Relaxed surfaces of U2C2Se (P-3m1)

Miller indices refer to the conventional cell with roughly a = 3.9 Å, c = 6.8 Å. A slab's termination, or an adsorbate's site, needn't be the most stable one. Unless it was free, the lattice is the bulk crystal's, which may come from another functional.

A (01-11) slab (16 C, 8 Se and 16 U atoms), relaxed in r2SCAN+rVV10:
40
Lattice="3.8531 0 0 0 15.3423 0 0 0 26.1743" pbc="T T F"
C 1.927 4.393 7.942
C 0 12.064 7.942
U 0 5.297 8.481
Se 1.927 7.625 8.467
U 1.927 12.969 8.481
Se 0 15.296 8.467
U 1.927 2.29 8.829
U 0 9.961 8.829
C 0 3.295 9.5
C 1.927 10.966 9.5
C 0 5.796 10.679
C 1.927 13.468 10.679
U 1.927 6.791 11.446
U 0 14.462 11.446
Se 1.927 1.444 11.592
Se 0 9.115 11.592
U 0 3.754 11.723
U 1.927 11.425 11.723
C 1.927 4.763 12.467
C 0 12.435 12.467
C 1.927 7.262 13.708
C 0 14.933 13.708
U 1.927 0.6 14.451
U 0 8.271 14.451
Se 0 2.91 14.582
Se 1.927 10.581 14.582
U 1.927 5.235 14.728
U 0 12.906 14.728
C 0 6.229 15.495
C 1.927 13.9 15.495
C 1.927 1.06 16.674
C 0 8.731 16.674
U 0 2.064 17.345
U 1.927 9.736 17.345
Se 1.927 4.401 17.707
U 0 6.728 17.694
Se 0 12.072 17.707
U 1.927 14.399 17.694
C 1.927 7.633 18.232
C 0 15.304 18.232

A (0001) slab (8 C, 4 Se and 8 U atoms), relaxed in r2SCAN+rVV10:
20
Lattice="3.8531 0 0 0 6.6738 0 0 0 29.2348" pbc="T T F"
Se 0 0.038 7.903
U 1.927 5.623 9.72
U 0 2.171 9.788
C 1.927 1.148 10.336
C 0 4.391 10.27
C 0 2.213 12.029
C 1.927 5.578 12.004
U 1.927 1.106 12.61
U 0 4.457 12.553
Se 1.927 3.35 14.609
Se 0 6.661 14.626
U 0 2.231 16.624
U 1.927 5.554 16.682
C 1.927 1.123 17.206
C 0 4.433 17.231
C 0 2.189 18.898
C 1.927 5.619 18.965
U 1.927 1.166 19.446
U 0 4.387 19.514
Se 1.927 3.299 21.332

A (01-12) slab (20 C, 10 Se and 20 U atoms), relaxed in r2SCAN+rVV10:
50
Lattice="3.8531 0 0 0 19.2095 0 0 0 27.4188" pbc="T T F"
Se 0 18.862 7.829
C 0 6.193 8.111
C 0 15.75 8.171
U 1.927 7.172 8.367
U 1.927 16.864 8.377
U 0 4.497 9.647
U 0 14.142 9.669
C 1.927 5.675 9.967
Se 1.927 11.854 9.961
C 1.927 15.274 10.021
Se 1.927 2.269 10.055
C 1.927 8.485 10.236
C 1.927 18.048 10.321
U 0 0.065 10.667
U 0 9.689 10.736
U 1.927 6.874 11.901
U 1.927 16.494 11.94
C 0 8.073 12.313
C 0 17.664 12.315
Se 0 4.646 12.524
Se 0 14.236 12.53
C 0 1.219 12.718
C 0 10.82 12.706
U 1.927 2.38 13.113
U 1.927 11.999 13.111
U 0 9.198 14.308
U 0 18.817 14.306
C 1.927 0.767 14.701
C 1.927 10.376 14.713
Se 1.927 6.961 14.889
Se 1.927 16.55 14.895
C 1.927 3.532 15.104
C 1.927 13.123 15.106
U 0 4.702 15.479
U 0 14.322 15.517
U 1.927 11.507 16.683
U 1.927 1.922 16.753
C 0 3.148 17.098
C 0 12.711 17.183
C 0 5.922 17.398
Se 0 18.927 17.364
Se 0 9.342 17.458
C 0 15.521 17.451
U 1.927 7.054 17.75
U 1.927 16.7 17.772
U 0 4.332 19.042
U 0 14.024 19.051
C 1.927 5.446 19.248
C 1.927 15.003 19.308
Se 1.927 2.334 19.591

A (01-13) slab (24 C, 12 Se and 24 U atoms), relaxed in r2SCAN+rVV10:
60
Lattice="3.8531 0 0 0 24.3249 0 0 0 26.9252" pbc="T T F"
C 1.927 3.403 7.904
C 0 15.565 7.904
U 0 4.416 7.981
U 1.927 16.578 7.981
Se 0 9.229 8.867
Se 1.927 21.392 8.867
C 0 6.009 9.547
C 1.927 18.172 9.547
U 1.927 2.04 9.744
U 0 14.203 9.744
C 0 3.255 9.833
U 1.927 7.363 9.79
C 1.927 15.418 9.833
U 0 19.526 9.79
Se 1.927 12.113 10.598
Se 0 24.275 10.598
U 0 4.823 11.492
C 1.927 8.858 11.521
U 1.927 16.986 11.492
C 0 21.021 11.521
U 0 10.087 11.624
U 1.927 22.25 11.624
C 1.927 6.059 11.659
C 0 18.222 11.659
Se 1.927 2.754 12.536
Se 0 14.917 12.536
U 1.927 7.587 13.38
C 0 11.592 13.395
U 0 19.749 13.38
C 1.927 23.754 13.395
U 0 0.653 13.545
C 0 8.81 13.53
U 1.927 12.815 13.545
C 1.927 20.973 13.53
Se 0 5.485 14.389
Se 1.927 17.648 14.389
C 0 2.18 15.266
U 0 10.315 15.301
C 1.927 14.343 15.266
U 1.927 22.478 15.301
U 1.927 3.416 15.433
C 1.927 11.544 15.404
U 0 15.579 15.433
C 0 23.706 15.404
Se 1.927 8.289 16.327
Se 0 20.452 16.327
U 0 0.876 17.135
C 1.927 4.985 17.093
U 1.927 13.039 17.135
C 0 17.147 17.093
U 0 6.199 17.181
U 1.927 18.362 17.181
C 1.927 2.23 17.378
C 0 14.393 17.378
Se 0 11.173 18.058
Se 1.927 23.335 18.058
U 1.927 3.824 18.944
U 0 15.986 18.944
C 0 4.837 19.021
C 1.927 16.999 19.021
